Relaxed structures: R32 Ni3Se2(10-11) on P21/c MoO2(010)

5 cells of Ni3Se2(10-11) on 3 of MoO2(010), with [10-1-2] along [001]; the film is strained by −3.5% and −4.5% in the plane and +4.2% along its normal. The learned potential PET-MAD placed the film on the substrate, for up to three pairs of terminations. DFT then relaxed up to 6 Å on each side of the interface, with the rest of the substrate held and the rest of the film rigid, and the same atoms of each slab alone.

The interface (30 Mo, 45 Ni, 60 O and 30 Se atoms), relaxed in r2SCAN+rVV10:
165
Lattice="2.8352 4.8711 0 -13.7662 4.8711 0 0 0 38.4" pbc="T T F"
O -13.605 4.881 6.563
O -8.071 4.881 6.563
O -2.537 4.881 6.563
O -6.389 2.703 6.857
O -0.855 2.703 6.857
O -9.087 7.574 6.857
Mo -0.628 1.095 7.91
Mo -8.861 5.966 7.91
Mo -3.327 5.966 7.91
Mo -7.501 3.765 8.006
Mo -1.967 3.765 8.006
Mo -10.199 8.637 8.006
O -2.299 1.939 8.775
O -9.241 4.236 8.84
O -3.707 4.236 8.84
O 1.826 4.236 8.84
O -10.531 6.81 8.775
O -4.997 6.81 8.775
O -5.081 1.832 9.232
O 0.453 1.832 9.232
O -7.78 6.703 9.232
O -11.867 4.432 9.304
O -6.333 4.432 9.304
O -0.8 4.432 9.304
Mo -3.473 1.383 10.326
Mo -11.706 6.254 10.326
Mo -6.172 6.254 10.326
Mo -4.78 3.479 10.386
Mo 0.754 3.479 10.386
Mo -7.478 8.35 10.386
O -10.13 5.311 11.267
O -4.597 5.311 11.267
O 0.937 5.311 11.267
O -3.148 3.035 11.38
O -11.38 7.906 11.38
O -5.846 7.906 11.38
O -12.81 5.456 11.687
O -7.276 5.456 11.687
O -1.742 5.456 11.687
O -6.026 2.874 11.774
O -0.492 2.874 11.774
O -8.725 7.745 11.774
Mo -0.669 1.039 12.728
Mo -8.901 5.91 12.728
Mo -3.368 5.91 12.728
Mo -7.563 3.832 12.804
Mo -2.03 3.832 12.804
Mo -10.262 8.703 12.804
O -2.24 1.976 13.741
O -10.438 6.86 13.735
O -4.917 6.856 13.711
O -9.216 4.271 13.78
O -3.684 4.269 13.823
O 1.862 4.253 13.818
O 0.424 1.819 14.146
O -5.11 1.833 14.188
O -11.858 4.416 14.231
O -7.772 6.681 14.151
O -6.356 4.416 14.301
O -0.827 4.413 14.285
Mo -11.706 6.261 15.143
Mo -6.12 6.256 15.145
Mo -7.422 8.353 15.142
Mo -3.482 1.392 15.191
Mo 0.771 3.459 15.218
Mo -4.747 3.501 15.251
O 0.955 5.279 16.127
O -8.592 3.09 16.186
O -3.082 3.07 16.239
O -10.111 5.37 16.155
O -4.553 5.358 16.2
O -11.373 7.882 16.32
O -12.754 5.465 16.618
O -1.71 5.502 16.743
O -8.538 7.899 16.715
O -0.387 2.898 16.826
O -7.137 5.607 16.772
O -5.896 2.928 16.859
Mo -8.927 6.101 17.403
Mo -0.778 1.109 17.483
Mo -7.573 3.749 17.55
Mo -10.172 8.611 17.579
Mo -2.182 3.837 17.743
Mo -3.408 5.896 17.698
O -2.189 1.858 18.38
O -3.815 4.187 18.726
O -8.43 4.873 18.78
O -4.824 7.164 18.753
O 0.085 0.248 18.913
O -9.698 7.085 18.864
Se -2.357 6.203 20.267
Ni -4.559 3.563 20.493
Ni -5.776 7.309 20.537
Se -10.315 4.083 20.603
Se -6.279 5.095 20.574
Ni -9.876 6.37 20.732
Ni 0.065 0.516 20.839
Se -1.424 2.292 20.77
Ni -1.006 4.462 20.802
Se -11.458 8.016 20.825
Ni -4.25 5.72 21.627
Ni -8.274 4.657 21.673
Ni -3.378 1.794 21.766
Ni -9.384 8.532 21.816
Ni 0.447 2.739 21.972
Ni -5.513 2.268 22.801
Se -7.731 2.772 22.839
Ni -10.456 5.084 22.814
Ni -6.517 6.049 22.759
Se -3.891 3.832 22.875
Se -8.761 6.614 22.893
Ni -1.709 3.209 22.962
Ni 2.199 4.149 22.951
Se -0.023 4.795 22.99
Se -12.692 5.662 22.985
Se -6.424 5.068 24.943
Se -2.548 6.069 24.938
Se -1.488 2.139 24.996
Ni -4.845 3.41 25.034
Se -10.306 4.072 24.951
Ni -9.77 6.296 25.02
Ni -5.885 7.283 24.997
Se -11.354 7.957 24.998
Ni 0.077 0.456 25.084
Ni -0.989 4.381 25.088
Ni -3.402 1.696 26.123
Ni 0.485 2.67 26.123
Ni -8.342 4.619 26.123
Ni -4.454 5.593 26.123
Ni -9.394 8.516 26.123
Ni -5.577 2.146 27.206
Ni -1.69 3.12 27.206
Ni 2.197 4.094 27.206
Ni -10.517 5.069 27.206
Ni -6.629 6.043 27.206
Se -3.899 3.704 27.267
Se -0.012 4.678 27.267
Se -12.726 5.652 27.267
Se -8.839 6.627 27.267
Se -4.952 7.601 27.267
Se -1.543 2.087 29.326
Se -10.37 4.035 29.326
Se -6.482 5.009 29.326
Se -2.595 5.984 29.326
Se -11.422 7.932 29.326
Ni 0.104 0.461 29.369
Ni -4.835 3.384 29.369
Ni -0.948 4.358 29.369
Ni -9.775 6.306 29.369
Ni -5.888 7.281 29.369
Ni -3.482 1.645 30.52
Ni 0.405 2.619 30.52
Ni -8.422 4.568 30.52
Ni -4.534 5.542 30.52
Ni -9.474 8.465 30.52
Ni -5.741 2.232 31.367
Ni -1.853 3.206 31.367
Ni 2.034 4.181 31.367
Ni -10.68 5.155 31.367
Ni -6.793 6.129 31.367
Se -4.03 3.644 31.787
Se -0.143 4.619 31.787
Se -12.857 5.593 31.787
Se -8.97 6.567 31.787
Se -5.082 7.541 31.787

The strained slab of R32 Ni3Se2(10-11) alone (45 Ni and 30 Se atoms), relaxed in r2SCAN+rVV10:
75
Lattice="2.8352 4.8711 0 -13.7662 4.8711 0 0 0 25.6" pbc="T T F"
Se -1.407 2.277 7.177
Se -10.234 4.226 7.177
Se -6.347 5.2 7.177
Se -2.459 6.174 7.177
Se -11.286 8.123 7.177
Ni 0.05 0.572 7.538
Ni -4.89 3.495 7.538
Ni -1.003 4.469 7.538
Ni -9.829 6.418 7.538
Ni -5.942 7.392 7.538
Ni -3.312 1.787 8.421
Ni 0.576 2.762 8.421
Ni -8.251 4.71 8.421
Ni -4.364 5.684 8.421
Ni -9.303 8.607 8.421
Ni -5.481 2.173 9.546
Ni -1.593 3.148 9.546
Ni 2.294 4.123 9.546
Ni -10.42 5.097 9.546
Ni -6.533 6.071 9.546
Se -7.689 2.801 9.603
Se -3.803 3.775 9.603
Se 0.085 4.749 9.603
Se -12.629 5.723 9.603
Se -8.742 6.698 9.603
Se -1.421 2.136 11.647
Se -10.248 4.084 11.647
Se -6.36 5.059 11.647
Se -2.473 6.033 11.647
Se -11.3 7.981 11.647
Ni 0.157 0.466 11.723
Ni -4.783 3.388 11.723
Ni -0.896 4.362 11.723
Ni -9.723 6.311 11.723
Ni -5.835 7.285 11.723
Ni -3.336 1.699 12.806
Ni 0.551 2.673 12.806
Ni -8.276 4.622 12.806
Ni -4.389 5.596 12.806
Ni -9.328 8.518 12.806
Ni -5.511 2.149 13.89
Ni -1.624 3.123 13.89
Ni 2.263 4.097 13.89
Ni -10.451 5.071 13.89
Ni -6.564 6.046 13.89
Se -7.721 2.732 13.951
Se -3.834 3.707 13.951
Se 0.054 4.681 13.951
Se -12.66 5.655 13.951
Se -8.773 6.629 13.951
Se -1.477 2.089 16.01
Se -10.304 4.038 16.01
Se -6.417 5.012 16.01
Se -2.53 5.986 16.01
Se -11.356 7.935 16.01
Ni 0.17 0.464 16.052
Ni -4.77 3.386 16.052
Ni -0.882 4.361 16.052
Ni -9.709 6.309 16.052
Ni -5.822 7.283 16.052
Ni -3.417 1.648 17.203
Ni 0.471 2.622 17.203
Ni -8.356 4.57 17.203
Ni -4.469 5.545 17.203
Ni -9.408 8.467 17.203
Ni -5.675 2.235 18.05
Ni -1.788 3.209 18.05
Ni 2.099 4.183 18.05
Ni -10.614 5.158 18.05
Ni -6.727 6.132 18.05
Se -3.964 3.647 18.471
Se -0.077 4.621 18.471
Se -12.791 5.596 18.471
Se -8.904 6.57 18.471
Se -5.016 7.544 18.471
